Relaxed point defects in LaCuO2 (R-3m)

Each is one defect in a periodic cell, named by the atoms that it adds and removes. Nearby atoms may have rearranged, and its site needn't be the most stable one. Unless it was free, the lattice is the bulk crystal's, which may come from another functional.

One O vacancy (Cu12La12O23, charge +2), loosely relaxed in r2SCAN:
47
Lattice="-7.7055 2.2244 -5.6303 -1.9264 -7.7853 -5.6303 -9.6319 1.1122 5.6303" pbc="T T T"
La -9.663 -5.576 -10.91
Cu -9.64 -3.338 -8.368
O -13.473 -3.337 -6.718
O -3.744 -6.733 -6.608
O -9.621 -3.422 -6.559
O -7.695 0.121 -6.617
La -7.508 -4.344 -5.829
La -15.457 -4.442 -5.737
La -11.682 -4.363 -5.717
La -9.619 -1.101 -5.632
O -5.751 -5.508 -4.69
O -15.419 -2.239 -4.721
O -7.64 -2.226 -4.698
O -13.473 -5.504 -4.576
O -11.566 -2.217 -4.645
O -9.711 1.061 -4.497
Cu -5.749 -5.531 -2.892
Cu -15.35 -2.198 -2.924
Cu -7.651 -2.227 -2.899
Cu -13.242 -5.62 -2.786
Cu -11.545 -2.183 -2.84
Cu -3.849 -2.23 -2.824
Cu -13.463 1.097 -2.84
Cu -5.766 1.113 -2.755
Cu -9.634 1.105 -2.697
Cu -10.813 -6.243 -2.506
O -9.75 -5.625 -1.117
O -15.323 -2.176 -1.122
O -7.695 -2.233 -1.096
O -11.512 -2.175 -1.036
O -3.822 -2.209 -1.022
O -13.415 1.119 -1.036
O -9.532 1.167 -0.889
O -5.839 1.155 -0.944
La -9.64 -3.383 -0.097
La -7.688 -0.167 -0.114
La -13.417 -3.32 -0.039
La -5.759 -3.322 -0.026
La -3.835 0.004 0.005
La -15.346 0.05 -0.033
La -11.531 0.016 0.068
O -13.468 -1.112 1.003
O -9.571 -1.129 1.046
O -5.783 -1.12 0.986
O -11.528 -4.371 1.092
O -15.327 2.217 1.076
Cu -9.558 -0.856 2.833

One O vacancy (Cu12La12O23, charge +1, atomic moments summing to 0.5 μB), loosely relaxed in r2SCAN:
47
Lattice="-7.7055 2.2244 -5.6303 -1.9264 -7.7853 -5.6303 -9.6319 1.1122 5.6303" pbc="T T T"
La -9.649 -5.571 -11.079
Cu -9.642 -3.359 -8.366
O -13.459 -3.346 -6.683
O -5.761 -3.326 -6.701
O -3.769 -6.706 -6.629
O -9.617 -3.431 -6.553
O -7.688 0.077 -6.63
La -15.441 -4.447 -5.695
La -7.564 -4.371 -5.702
La -11.655 -4.403 -5.643
La -9.618 -1.096 -5.648
O -5.745 -5.542 -4.659
O -15.412 -2.229 -4.677
O -7.667 -2.207 -4.653
O -13.501 -5.536 -4.611
O -11.56 -2.208 -4.638
O -9.698 1.075 -4.555
Cu -5.729 -5.551 -2.859
Cu -15.404 -2.213 -2.877
Cu -7.662 -2.198 -2.852
Cu -10.38 -6.01 -2.791
Cu -13.213 -5.622 -2.812
Cu -11.552 -2.223 -2.834
Cu -3.857 -2.244 -2.838
Cu -13.493 1.11 -2.836
Cu -9.632 1.117 -2.753
Cu -5.822 1.132 -2.745
O -9.718 -5.612 -1.065
O -11.532 -2.206 -1.032
O -7.695 -2.217 -1.048
O -3.833 -2.22 -1.038
O -13.454 1.116 -1.033
O -9.555 1.157 -0.943
O -5.853 1.169 -0.931
La -9.642 -3.368 -0.055
La -13.433 -3.331 -0.032
La -5.759 -3.33 -0.024
La -7.717 -0.118 -0.029
La -15.376 0.041 -0.024
La -11.537 0.007 0.036
La -3.83 -0.003 -0.023
O -13.477 -1.114 0.99
O -9.615 -1.145 1.015
O -5.768 -1.123 0.99
O -11.547 -4.392 1.09
O -15.358 2.212 1.082
Cu -9.546 -0.859 2.816

One La vacancy (Cu12La11O24, charge -3), loosely relaxed in r2SCAN:
47
Lattice="-7.7055 2.2244 -5.6303 -1.9264 -7.7853 -5.6303 -9.6319 1.1122 5.6303" pbc="T T T"
Cu -9.627 -3.16 -8.36
O -4.188 -6.487 -6.777
O -7.703 -0.393 -6.774
O -9.623 -3.378 -6.577
O -13.454 -3.325 -6.622
O -5.785 -3.333 -6.609
La -15.469 -4.458 -5.626
La -11.559 -4.448 -5.629
La -7.677 -4.437 -5.626
La -9.594 -1.06 -5.64
La -5.807 -1.048 -5.621
O -13.45 -5.583 -4.687
O -9.647 -5.571 -4.666
O -11.578 -2.239 -4.652
O -5.788 -5.554 -4.572
O -15.378 -2.208 -4.57
O -7.707 -2.24 -4.562
O -9.998 0.896 -4.491
Cu -13.637 -5.479 -2.903
Cu -9.454 -5.448 -2.892
Cu -3.863 -2.251 -2.859
Cu -11.56 -2.207 -2.86
Cu -13.48 1.095 -2.851
Cu -5.772 -5.546 -2.785
Cu -15.395 -2.204 -2.777
Cu -7.691 -2.245 -2.773
Cu -9.807 1 -2.74
Cu -5.61 1.027 -2.73
O -9.262 -5.346 -1.141
O -11.55 -2.211 -1.071
O -3.877 -2.245 -1.066
O -13.467 1.1 -1.064
O -7.678 -2.213 -0.981
O -9.609 1.121 -0.967
O -5.805 1.133 -0.947
La -13.45 -3.403 -0.011
La -9.663 -3.385 0.01
La -5.773 -3.336 -0.002
La -11.577 -0.011 -0.005
La -7.701 -0.004 -0.006
La -3.784 0.002 -0.01
O -9.633 -1.07 0.947
O -13.471 -1.119 0.974
O -5.803 -1.123 0.987
O -11.555 -4.058 1.144
O -15.064 2.036 1.143
Cu -9.627 -1.292 2.73

One La vacancy (Cu12La11O24, charge -2, atomic moments summing to 1 μB), loosely relaxed in r2SCAN:
47
Lattice="-7.7055 2.2244 -5.6303 -1.9264 -7.7853 -5.6303 -9.6319 1.1122 5.6303" pbc="T T T"
Cu -9.617 -3.179 -8.363
O -4.198 -6.493 -6.789
O -7.712 -0.395 -6.783
O -9.622 -3.375 -6.586
O -13.452 -3.329 -6.629
O -5.784 -3.333 -6.615
La -15.462 -4.449 -5.646
La -11.56 -4.443 -5.631
La -7.668 -4.43 -5.618
La -13.48 -1.115 -5.631
La -9.599 -1.067 -5.625
La -5.807 -1.057 -5.619
O -13.455 -5.582 -4.681
O -9.644 -5.568 -4.665
O -11.573 -2.241 -4.65
O -5.78 -5.553 -4.579
O -15.391 -2.213 -4.574
O -7.705 -2.238 -4.563
O -9.96 0.917 -4.485
Cu -13.63 -5.489 -2.903
Cu -9.458 -5.454 -2.896
Cu -11.562 -2.209 -2.859
Cu -5.765 -5.545 -2.791
Cu -15.398 -2.203 -2.782
Cu -7.687 -2.243 -2.774
Cu -3.861 -2.25 -2.849
Cu -13.486 1.093 -2.846
Cu -9.802 1.009 -2.738
Cu -5.623 1.038 -2.731
O -9.296 -5.367 -1.149
O -11.547 -2.213 -1.071
O -3.867 -2.239 -1.057
O -13.474 1.102 -1.058
O -7.681 -2.21 -0.982
O -9.615 1.119 -0.969
O -5.801 1.13 -0.954
La -13.444 -3.389 -0.013
La -9.659 -3.385 -0.008
La -11.591 -0.024 -0.015
La -7.7 -0.005 -0.004
La -3.793 -0.003 0.011
O -13.473 -1.117 0.985
O -9.634 -1.076 0.955
O -5.804 -1.121 0.992
O -11.544 -4.058 1.153
O -15.055 2.044 1.156
Cu -9.64 -1.275 2.733

One Cu vacancy (Cu11La12O24, charge -1), loosely relaxed in r2SCAN:
47
Lattice="-7.7055 2.2244 -5.6303 -1.9264 -7.7853 -5.6303 -9.6319 1.1122 5.6303" pbc="T T T"
Cu -9.668 -3.289 -8.444
O -13.473 -3.329 -6.655
O -3.849 -6.676 -6.643
O -9.64 -3.291 -6.647
O -5.798 -3.343 -6.645
O -7.698 0.001 -6.65
La -15.438 -4.416 -5.679
La -11.534 -4.477 -5.585
La -7.769 -4.491 -5.6
La -9.629 -1.102 -5.62
La -5.784 -1.125 -5.642
O -9.648 -5.564 -4.775
O -13.498 -5.567 -4.606
O -5.781 -5.56 -4.618
O -15.362 -2.197 -4.607
O -11.559 -2.207 -4.614
O -7.714 -2.226 -4.612
O -9.613 1.12 -4.619
Cu -13.519 -5.57 -2.812
Cu -5.74 -5.552 -2.819
Cu -15.388 -2.205 -2.81
Cu -11.59 -2.171 -2.816
Cu -7.698 -2.197 -2.813
Cu -3.852 -2.225 -2.817
Cu -13.455 1.056 -2.814
Cu -9.652 1.094 -2.822
Cu -5.744 1.065 -2.821
O -11.568 -2.218 -1.019
O -7.7 -2.223 -1.019
O -3.831 -2.21 -1.018
O -13.485 1.095 -1.016
O -9.678 1.086 -1.026
O -5.734 1.08 -1.025
O -9.614 -5.554 -0.866
La -11.487 -6.63 -0.029
La -9.623 -3.383 -0.041
La -13.499 -3.335 -0.023
La -5.775 -3.334 -0.025
La -11.56 0 0.023
La -7.71 0.047 0.037
La -3.843 -0.002 0.019
O -11.603 -4.414 1.021
O -13.504 -1.125 1.014
O -9.636 -1.113 1.018
O -5.77 -1.119 1.019
O -15.399 2.177 1.013
Cu -9.638 -1.14 2.812

One interstitial O atom (Cu12La12O25, charge -2), loosely relaxed in r2SCAN:
49
Lattice="-7.7055 2.2244 -5.6303 -1.9264 -7.7853 -5.6303 -9.6319 1.1122 5.6303" pbc="T T T"
Cu -9.635 -3.333 -8.484
O -5.819 -3.353 -6.706
O -13.462 -3.296 -6.704
O -9.644 -3.33 -6.683
O -3.856 -6.638 -6.57
O -7.678 -0.022 -6.587
La -15.392 -4.456 -5.689
La -7.708 -4.448 -5.681
La -9.63 -1.084 -5.709
La -11.586 -4.441 -5.638
O -9.622 -5.556 -4.658
O -5.818 -5.563 -4.671
O -7.734 -2.251 -4.656
O -15.419 -2.231 -4.671
O -13.496 -5.366 -4.629
O -4.015 -2.321 -4.649
O -11.529 -2.212 -4.599
O -9.641 1.112 -4.586
Cu -9.637 -5.572 -2.861
Cu -5.787 -5.534 -2.873
Cu -15.438 -2.243 -2.872
Cu -7.69 -2.242 -2.857
Cu -5.763 1.123 -2.875
Cu -13.516 -5.637 -2.79
Cu -11.531 -2.184 -2.789
Cu -3.794 -2.201 -2.81
Cu -13.421 1.098 -2.783
Cu -9.644 1.11 -2.771
O -9.647 -5.571 -1.067
O -7.661 -2.228 -1.058
O -5.773 1.104 -1.073
O -3.9 -2.25 -0.955
O -11.542 -2.172 -0.98
O -13.427 1.091 -0.975
O -9.637 1.111 -0.961
La -13.486 -3.322 -0.08
La -9.63 -3.324 -0.052
La -15.401 -0.001 -0.07
La -3.833 -0.007 -0.077
La -5.76 -3.326 -0.004
La -7.703 -0.019 -0.022
La -11.563 0.001 0.424
O -11.543 -4.453 0.98
O -9.467 -1.209 0.985
O -5.755 -1.092 1.037
O -15.401 2.252 0.961
O -11.557 0.005 2.699
Cu -9.698 -1.086 2.824
La -9.654 1.096 5.554

One interstitial O atom (Cu12La12O25, charge -1, atomic moments summing to 1 μB), loosely relaxed in r2SCAN:
49
Lattice="-7.7055 2.2244 -5.6303 -1.9264 -7.7853 -5.6303 -9.6319 1.1122 5.6303" pbc="T T T"
La -9.63 -5.56 -11.236
Cu -9.648 -3.325 -8.471
O -5.82 -3.351 -6.702
O -13.458 -3.292 -6.693
O -9.636 -3.327 -6.672
O -3.827 -6.682 -6.588
O -7.687 0.03 -6.614
La -15.388 -4.452 -5.683
La -7.709 -4.443 -5.651
La -9.625 -1.086 -5.695
La -11.573 -4.449 -5.63
La -13.483 -1.109 -5.587
O -5.781 -5.556 -4.661
O -15.432 -2.233 -4.661
O -9.621 -5.557 -4.64
O -13.484 -5.431 -4.635
O -4.011 -2.317 -4.644
O -11.524 -2.207 -4.616
O -7.726 -2.219 -4.648
O -9.652 1.096 -4.588
Cu -5.764 -5.539 -2.862
Cu -15.445 -2.246 -2.865
Cu -13.464 -5.745 -2.801
Cu -9.636 -5.58 -2.84
Cu -11.528 -2.181 -2.811
Cu -7.705 -2.222 -2.848
Cu -3.731 -2.15 -2.831
Cu -13.42 1.104 -2.792
Cu -9.661 1.096 -2.779
Cu -5.74 1.119 -2.839
O -9.647 -5.575 -1.043
O -3.919 -2.25 -0.998
O -11.545 -2.171 -1.007
O -7.658 -2.227 -1.05
O -13.431 1.09 -0.989
O -9.65 1.107 -0.974
O -5.754 1.114 -1.04
La -13.482 -3.34 -0.12
La -9.631 -3.323 -0.058
La -15.417 0.009 -0.09
La -7.704 -0.002 -0.023
La -3.829 -0.002 -0.034
La -11.561 -0.006 0.26
O -11.557 -4.414 0.992
O -9.503 -1.171 0.979
O -5.756 -1.09 1.033
O -15.373 2.226 0.994
O -11.658 -0.096 2.663
Cu -9.766 -0.983 2.806

One interstitial La atom (Cu12La13O24, charge +3), loosely relaxed in r2SCAN:
49
Lattice="-7.7055 2.2244 -5.6303 -1.9264 -7.7853 -5.6303 -9.6319 1.1122 5.6303" pbc="T T T"
La -9.574 -5.476 -10.978
Cu -9.67 -3.235 -8.387
O -13.537 -3.369 -6.669
O -5.787 -3.253 -6.658
O -9.642 -3.305 -6.589
La -11.576 -4.473 -5.685
La -15.443 -4.43 -5.642
La -7.717 -4.44 -5.62
La -5.802 -1.096 -5.53
La -9.667 -1.179 -5.426
O -11.659 -2.25 -4.678
O -9.683 -5.558 -4.586
O -5.737 -5.54 -4.645
O -15.404 -2.159 -4.621
O -7.695 -2.212 -4.581
O -9.614 1.12 -4.637
Cu -13.496 -5.139 -2.901
Cu -11.672 -2.382 -2.894
Cu -4.097 -2.384 -2.911
Cu -13.813 1.043 -2.9
Cu -9.551 1.124 -2.853
Cu -9.714 -5.572 -2.781
Cu -5.748 -5.509 -2.839
Cu -7.699 -2.19 -2.783
Cu -15.431 -1.963 -2.825
Cu -5.765 1.085 -2.757
O -13.391 -5.716 -1.161
O -3.595 -2.143 -1.184
O -17.399 1.167 -1.242
O -11.584 -2.283 -1.105
O -9.606 1.098 -1.068
O -13.654 1.17 -1.112
O -9.681 -5.563 -0.966
O -7.772 -2.187 -0.99
O -5.779 1.104 -0.961
La -11.655 0.03 -0.582
La -5.821 -3.342 -0.1
La -13.504 -3.322 -0.037
La -9.663 -3.315 -0.026
La -7.721 0.027 0.003
La -3.874 0.014 0.074
O -5.802 -1.157 0.96
O -13.354 -1.053 0.951
O -11.575 1.999 1.011
O -11.606 -4.35 1.068
O -15.388 2.228 1.073
O -9.788 -1.041 1.203
Cu -8.73 -1.738 2.766
La -11.141 -0.12 2.861

One interstitial La atom (Cu12La13O24, charge +2, atomic moments summing to 0.7 μB), loosely relaxed in r2SCAN:
49
Lattice="-7.7055 2.2244 -5.6303 -1.9264 -7.7853 -5.6303 -9.6319 1.1122 5.6303" pbc="T T T"
La -9.577 -5.497 -11.017
Cu -9.674 -3.252 -8.382
O -7.916 0.12 -6.872
O -13.503 -3.377 -6.669
O -5.771 -3.327 -6.654
O -9.633 -3.296 -6.584
La -11.562 -4.472 -5.666
La -15.419 -4.446 -5.627
La -7.702 -4.438 -5.631
La -9.653 -1.164 -5.417
O -15.371 -2.226 -4.651
O -11.647 -2.243 -4.667
O -9.658 -5.543 -4.564
O -5.743 -5.545 -4.638
O -7.665 -2.192 -4.599
O -9.637 1.129 -4.617
Cu -13.421 -5.131 -2.882
Cu -11.661 -2.391 -2.883
Cu -4.191 -2.4 -2.934
Cu -13.92 0.936 -2.901
Cu -9.703 -5.541 -2.757
Cu -5.736 -5.511 -2.835
Cu -7.661 -2.179 -2.793
Cu -15.402 -1.873 -2.838
Cu -5.783 1.046 -2.764
Cu -9.54 1.14 -2.837
O -3.617 -2.158 -1.213
O -13.401 -5.696 -1.14
O -11.554 -2.311 -1.096
O -9.55 1.106 -1.052
O -13.557 1.183 -1.106
O -7.778 -2.18 -0.992
O -5.803 1.097 -0.961
O -9.675 -5.543 -0.943
La -11.611 0.022 -0.584
La -5.832 -3.353 -0.073
La -15.424 0.021 -0.076
La -13.497 -3.323 -0.041
La -9.636 -3.311 0.06
La -7.706 0.004 0.092
La -3.889 0.011 0.084
O -5.729 -1.172 0.948
O -13.386 -1.047 0.934
O -11.548 2.038 1.021
O -11.606 -4.374 1.077
O -15.401 2.189 1.058
O -9.942 -0.974 1.17
Cu -8.727 -1.664 2.724
La -11.258 -0.129 2.848

One interstitial Cu atom (Cu13La12O24, charge +1), loosely relaxed in r2SCAN:
49
Lattice="-7.7055 2.2244 -5.6303 -1.9264 -7.7853 -5.6303 -9.6319 1.1122 5.6303" pbc="T T T"
La -9.632 -5.562 -11.227
Cu -9.724 -3.271 -8.485
O -5.785 -3.338 -6.761
O -13.468 -3.395 -6.656
O -9.701 -3.279 -6.677
O -7.782 0.006 -6.658
O -3.883 -6.745 -6.64
La -7.771 -4.48 -5.89
La -15.432 -4.454 -5.658
La -11.577 -4.455 -5.584
La -9.631 -1.108 -5.571
O -9.591 -5.538 -4.664
O -15.398 -2.219 -4.713
O -13.519 -5.574 -4.605
O -5.801 -5.375 -4.618
O -7.553 -2.338 -4.617
O -4.054 -2.34 -4.577
O -11.587 -2.2 -4.64
O -9.636 1.11 -4.558
Cu -5.778 -3.343 -3.806
Cu -9.633 -5.564 -2.855
Cu -15.405 -2.218 -2.922
Cu -5.769 1.03 -2.862
Cu -13.524 -5.623 -2.81
Cu -5.763 -5.552 -2.815
Cu -11.56 -2.164 -2.845
Cu -7.691 -2.237 -2.814
Cu -3.862 -2.226 -2.776
Cu -13.447 1.075 -2.848
Cu -9.661 1.095 -2.759
O -9.664 -5.579 -1.05
O -5.758 1.035 -1.054
O -11.544 -2.172 -1.045
O -7.748 -2.19 -1.024
O -3.772 -2.179 -0.98
O -13.433 1.094 -1.048
O -9.673 1.09 -0.957
La -13.453 -3.37 -0.222
La -15.423 0.047 -0.216
La -5.786 -3.341 -0.085
La -9.644 -3.356 -0.024
La -11.575 -0.004 0.044
La -7.716 -0.01 0.032
La -3.852 -0.004 0.059
O -11.618 -4.419 0.971
O -9.66 -1.128 1.007
O -5.778 -1.145 0.988
O -15.415 2.171 0.964
Cu -9.704 -1.117 2.801

O in place of one La atom (Cu12La11O25, charge -1, atomic moments summing to 2 μB), loosely relaxed in r2SCAN:
48
Lattice="-7.7055 2.2244 -5.6303 -1.9264 -7.7853 -5.6303 -9.6319 1.1122 5.6303" pbc="T T T"
Cu -9.537 -3.173 -8.327
O -4.641 -6.251 -7.002
O -7.665 -0.444 -6.783
O -9.581 -3.401 -6.574
O -13.41 -3.335 -6.61
O -5.714 -3.327 -6.617
O -3.557 -6.853 -6.115
La -15.416 -4.473 -5.697
La -11.524 -4.464 -5.63
La -7.593 -4.451 -5.648
La -13.436 -1.153 -5.592
La -9.568 -1.111 -5.609
La -5.762 -1.097 -5.579
La -3.777 -4.493 -5.535
O -13.41 -5.629 -4.762
O -9.575 -5.586 -4.679
O -15.366 -2.261 -4.571
O -11.53 -2.289 -4.618
O -7.669 -2.277 -4.557
O -5.787 -5.538 -4.537
O -9.979 0.761 -4.389
Cu -13.801 -5.425 -3.058
Cu -9.416 -5.475 -2.918
Cu -5.747 -5.523 -2.761
Cu -15.341 -2.257 -2.78
Cu -11.549 -2.263 -2.828
Cu -7.647 -2.271 -2.771
Cu -3.838 -2.209 -2.79
Cu -13.46 1.037 -2.81
Cu -9.735 0.914 -2.676
Cu -5.546 1.004 -2.706
O -9.24 -5.378 -1.185
O -11.537 -2.255 -1.043
O -7.617 -2.229 -0.981
O -3.833 -2.225 -1.004
O -13.46 1.057 -1.03
O -9.546 1.077 -0.926
O -5.74 1.062 -0.941
La -9.599 -3.396 -0.039
La -11.553 -0.056 -0.024
La -7.643 -0.05 0.024
La -3.754 -0.045 0.16
O -5.766 -1.162 1.036
O -13.424 -1.11 1.05
O -9.592 -1.114 0.976
O -11.43 -3.984 1.223
O -15.005 2.046 1.186
Cu -9.598 -1.317 2.744

O in place of one La atom (Cu12La11O25, charge -3), loosely relaxed in r2SCAN:
48
Lattice="-7.7055 2.2244 -5.6303 -1.9264 -7.7853 -5.6303 -9.6319 1.1122 5.6303" pbc="T T T"
Cu -9.562 -3.123 -8.322
O -4.684 -6.224 -7.016
O -7.642 -0.421 -6.751
O -9.577 -3.401 -6.558
O -13.411 -3.334 -6.61
O -5.711 -3.325 -6.592
O -3.575 -6.85 -6.167
La -15.445 -4.48 -5.699
La -7.615 -4.472 -5.669
La -11.498 -4.476 -5.65
La -13.436 -1.151 -5.592
La -9.543 -1.101 -5.633
La -5.773 -1.078 -5.562
La -3.766 -4.498 -5.536
O -13.394 -5.623 -4.764
O -9.587 -5.582 -4.667
O -15.337 -2.265 -4.56
O -11.532 -2.293 -4.632
O -5.777 -5.552 -4.541
O -7.672 -2.29 -4.544
O -10.003 0.762 -4.413
Cu -13.841 -5.399 -3.073
Cu -9.406 -5.465 -2.896
Cu -5.747 -5.536 -2.764
Cu -11.535 -2.256 -2.84
Cu -7.655 -2.286 -2.757
Cu -15.325 -2.25 -2.762
Cu -3.826 -2.237 -2.802
Cu -13.446 1.031 -2.811
Cu -9.76 0.914 -2.685
Cu -5.528 0.991 -2.702
O -9.248 -5.367 -1.145
O -11.531 -2.251 -1.054
O -7.619 -2.233 -0.964
O -3.843 -2.247 -1.014
O -13.445 1.041 -1.032
O -9.534 1.076 -0.928
O -5.761 1.063 -0.92
La -9.602 -3.408 0.014
La -11.527 -0.057 -0.009
La -7.647 -0.03 0.04
La -3.765 -0.059 0.128
O -5.762 -1.17 1.036
O -13.412 -1.123 1.034
O -9.594 -1.099 0.966
O -11.461 -3.964 1.203
O -14.973 2.035 1.169
Cu -9.583 -1.332 2.749

O in place of one La atom (Cu12La11O25, charge -5), loosely relaxed in r2SCAN:
48
Lattice="-7.7055 2.2244 -5.6303 -1.9264 -7.7853 -5.6303 -9.6319 1.1122 5.6303" pbc="T T T"
Cu -9.538 -3.259 -8.368
O -4.217 -6.137 -6.796
O -9.547 -3.371 -6.586
O -13.47 -3.251 -6.519
O -5.767 -3.312 -6.471
La -9.599 -0.869 -5.971
La -11.518 -4.375 -5.653
La -15.43 -4.435 -5.617
La -7.638 -4.4 -5.476
La -3.811 -4.442 -5.417
La -5.768 -1.058 -5.421
La -13.483 -1.117 -5.231
O -13.383 -5.515 -4.674
O -9.653 -5.574 -4.648
O -5.775 -5.577 -4.48
O -11.464 -2.282 -4.543
O -7.72 -2.201 -4.473
O -10.112 0.832 -4.484
O -15.513 -2.28 -4.434
Cu -9.45 -5.454 -2.876
Cu -13.58 -5.303 -2.898
Cu -3.927 -2.253 -2.767
Cu -11.455 -2.204 -2.752
Cu -13.422 1.185 -2.753
Cu -5.788 -5.525 -2.692
Cu -7.666 -2.254 -2.684
Cu -9.892 0.963 -2.732
Cu -5.611 1.174 -2.726
Cu -15.471 -2.249 -2.637
O -2.243 -1.255 -1.808
O -17.072 0.58 -1.167
O -9.229 -5.329 -1.135
O -4.325 -2.519 -1.002
O -11.524 -2.151 -0.96
O -13.406 1.104 -0.962
O -9.593 1.146 -0.973
O -7.617 -2.258 -0.882
O -5.749 1.213 -0.946
La -3.626 -0.079 -0.332
La -7.624 0.011 -0.053
La -9.635 -3.365 0.012
La -11.509 0.034 0.167
O -13.397 -1.042 1.046
O -9.531 -1.045 0.951
O -11.47 -4.168 1.141
O -5.789 -0.996 1.085
O -15.102 2.164 1.152
Cu -9.432 -1.312 2.725

O in place of one La atom (Cu12La11O25, charge -2, atomic moments summing to 1 μB), loosely relaxed in r2SCAN:
48
Lattice="-7.7055 2.2244 -5.6303 -1.9264 -7.7853 -5.6303 -9.6319 1.1122 5.6303" pbc="T T T"
Cu -9.536 -3.165 -8.326
O -4.674 -6.229 -7.011
O -7.655 -0.424 -6.767
O -9.576 -3.397 -6.567
O -13.412 -3.335 -6.603
O -5.719 -3.32 -6.6
O -3.57 -6.848 -6.153
La -15.443 -4.475 -5.705
La -7.6 -4.475 -5.653
La -11.512 -4.474 -5.633
La -13.438 -1.149 -5.59
La -9.56 -1.106 -5.604
La -5.764 -1.083 -5.563
La -3.775 -4.496 -5.539
O -13.409 -5.626 -4.764
O -9.581 -5.582 -4.675
O -15.357 -2.262 -4.567
O -11.533 -2.293 -4.62
O -7.67 -2.29 -4.556
O -5.778 -5.545 -4.534
O -9.981 0.77 -4.404
Cu -13.837 -5.402 -3.069
Cu -9.416 -5.459 -2.909
Cu -5.746 -5.528 -2.757
Cu -15.339 -2.255 -2.77
Cu -11.543 -2.26 -2.828
Cu -7.649 -2.281 -2.768
Cu -3.83 -2.225 -2.796
Cu -13.448 1.035 -2.811
Cu -9.745 0.908 -2.682
Cu -5.533 0.999 -2.709
O -9.254 -5.365 -1.167
O -11.533 -2.255 -1.041
O -7.618 -2.23 -0.975
O -3.833 -2.241 -1.008
O -13.451 1.043 -1.031
O -9.542 1.076 -0.927
O -5.746 1.067 -0.933
La -9.594 -3.406 -0.023
La -11.54 -0.056 -0.019
La -7.636 -0.034 0.023
La -3.76 -0.053 0.142
O -5.763 -1.163 1.035
O -13.415 -1.121 1.041
O -9.585 -1.115 0.978
O -11.438 -3.988 1.214
O -14.996 2.038 1.171
Cu -9.584 -1.315 2.751

O in place of one La atom (Cu12La11O25, charge -4, atomic moments summing to 0.9 μB), loosely relaxed in r2SCAN:
48
Lattice="-7.7055 2.2244 -5.6303 -1.9264 -7.7853 -5.6303 -9.6319 1.1122 5.6303" pbc="T T T"
Cu -9.542 -3.219 -8.331
O -4.146 -6.278 -6.75
O -7.52 -0.448 -6.764
O -9.543 -3.368 -6.55
O -5.792 -3.338 -6.483
O -13.46 -3.249 -6.532
La -9.601 -0.939 -5.869
La -15.439 -4.432 -5.599
La -11.516 -4.392 -5.632
La -3.799 -4.458 -5.511
La -7.657 -4.415 -5.452
La -5.77 -1.05 -5.513
La -13.495 -1.111 -5.29
O -13.397 -5.513 -4.661
O -9.659 -5.584 -4.623
O -11.465 -2.243 -4.562
O -5.75 -5.607 -4.493
O -7.747 -2.161 -4.508
O -10.06 0.865 -4.508
O -15.481 -2.259 -4.446
Cu -13.544 -5.364 -2.871
Cu -9.476 -5.482 -2.846
Cu -11.453 -2.165 -2.767
Cu -13.418 1.169 -2.758
Cu -5.758 -5.555 -2.701
Cu -7.71 -2.214 -2.718
Cu -3.76 -2.159 -2.743
Cu -9.861 0.977 -2.746
Cu -5.633 1.141 -2.708
Cu -15.466 -2.248 -2.649
O -2.268 -1.286 -2.023
O -9.26 -5.352 -1.102
O -4.25 -2.448 -1.025
O -11.523 -2.142 -0.973
O -13.402 1.104 -0.965
O -9.612 1.134 -0.972
O -7.617 -2.25 -0.918
O -5.755 1.209 -0.924
La -3.684 -0.049 -0.228
La -9.633 -3.368 0.018
La -7.647 0.008 -0.03
La -11.516 0.025 0.174
O -9.545 -1.059 0.959
O -13.459 -1.087 1.072
O -5.768 -1.012 1.076
O -11.49 -4.095 1.179
O -15.086 2.117 1.172
Cu -9.477 -1.27 2.744

O in place of one Cu atom (Cu11La12O25, charge -1), loosely relaxed in r2SCAN:
48
Lattice="-7.7055 2.2244 -5.6303 -1.9264 -7.7853 -5.6303 -9.6319 1.1122 5.6303" pbc="T T T"
Cu -9.656 -3.314 -8.429
O -13.438 -3.359 -6.652
O -5.773 -3.335 -6.654
O -3.859 -6.659 -6.631
O -9.627 -3.324 -6.627
O -7.688 -0.023 -6.649
La -15.438 -4.424 -5.671
La -7.674 -4.434 -5.688
La -9.611 -1.102 -5.608
La -5.767 -1.106 -5.61
La -11.555 -4.485 -5.513
O -13.563 -5.568 -4.598
O -5.774 -5.542 -4.623
O -15.331 -2.184 -4.619
O -11.558 -2.2 -4.613
O -7.691 -2.24 -4.601
O -9.61 1.121 -4.61
O -9.457 -5.463 -4.549
O -10.636 -6.123 -3.935
Cu -13.565 -5.561 -2.798
Cu -5.716 -5.563 -2.822
Cu -15.353 -2.196 -2.825
Cu -11.591 -2.16 -2.815
Cu -7.68 -2.177 -2.799
Cu -3.828 -2.212 -2.808
Cu -13.442 1.05 -2.812
Cu -9.624 1.109 -2.809
Cu -5.762 1.082 -2.795
O -11.565 -2.213 -1.021
O -7.7 -2.181 -0.998
O -3.811 -2.206 -1.01
O -13.478 1.089 -1.016
O -9.603 1.115 -1.012
O -5.761 1.102 -0.994
O -9.605 -5.559 -0.835
La -11.492 -6.644 -0.077
La -5.759 -3.333 -0.056
La -9.622 -3.396 -0.044
La -13.467 -3.327 0.005
La -11.533 0.014 0.028
La -3.836 0.001 0.025
La -7.73 0.023 0.134
O -11.598 -4.436 1.031
O -9.678 -1.189 1.014
O -13.472 -1.111 1.023
O -5.756 -1.133 1.022
O -15.411 2.185 1.035
Cu -9.676 -1.193 2.813
